Relaxed structures: P4/nmm CaHI(001) on Fm-3m NaBr(100)

1 cell of CaHI(001) on 1 of NaBr(100), with [010] along [011]; the film is strained by +3.8% and +3.8% in the plane and −4.7% along its normal. The learned potential PET-MAD placed the film on the substrate, for up to three pairs of terminations. DFT then relaxed up to 6 Å on each side of the interface, with the rest of the substrate held and the rest of the film rigid, and the same atoms of each slab alone.

The interface (7 Br, 6 Ca, 6 H, 6 I and 7 Na atoms), relaxed in r2SCAN+rVV10:
32
Lattice="4.165 0 0 0 4.165 0 0 0 56" pbc="T T F"
Br 2.084 2.077 6.614
Na 0.003 4.162 6.743
Na 2.091 2.085 9.605
Br 0 4.162 9.642
Na 0 0 12.575
Br 2.083 2.083 12.575
Br 0 0 15.52
Na 2.083 2.083 15.52
Na 0 0 18.465
Br 2.083 2.083 18.465
Na 2.075 2.071 21.438
Br 4.159 4.153 21.376
Na 4.147 4.149 24.25
Br 2.069 2.064 24.388
I 4.16 4.131 27.45
Ca 2.078 2.047 28.923
H 4.161 2.047 30.063
H 2.077 4.129 30.062
Ca 4.16 4.128 31.216
I 2.077 2.043 32.712
I 4.158 4.124 35.772
Ca 2.076 2.043 37.264
H 4.16 2.042 38.416
H 2.074 4.128 38.414
Ca 4.159 4.125 39.566
I 2.077 2.043 41.059
I 4.158 4.124 44.118
Ca 2.076 2.043 45.611
H 4.155 2.044 46.76
H 2.073 4.129 46.758
Ca 4.156 4.126 47.902
I 2.075 2.045 49.431

The strained slab of P4/nmm CaHI(001) alone (6 Ca, 6 H and 6 I atoms), relaxed in r2SCAN+rVV10:
18
Lattice="4.165 0 0 0 4.165 0 0 0 35.84" pbc="T T F"
I 4.16 4.122 6.894
Ca 2.078 2.039 8.423
H 4.16 2.039 9.564
H 2.077 4.122 9.564
Ca 4.16 4.121 10.709
I 2.08 2.038 12.208
I 4.161 4.119 15.267
Ca 2.079 2.037 16.76
H 4.162 2.037 17.911
H 2.076 4.122 17.91
Ca 4.161 4.12 19.062
I 2.08 2.038 20.554
I 4.161 4.119 23.614
Ca 2.079 2.037 25.106
H 4.158 2.038 26.255
H 2.076 4.123 26.254
Ca 4.158 4.12 27.398
I 2.077 2.039 28.927
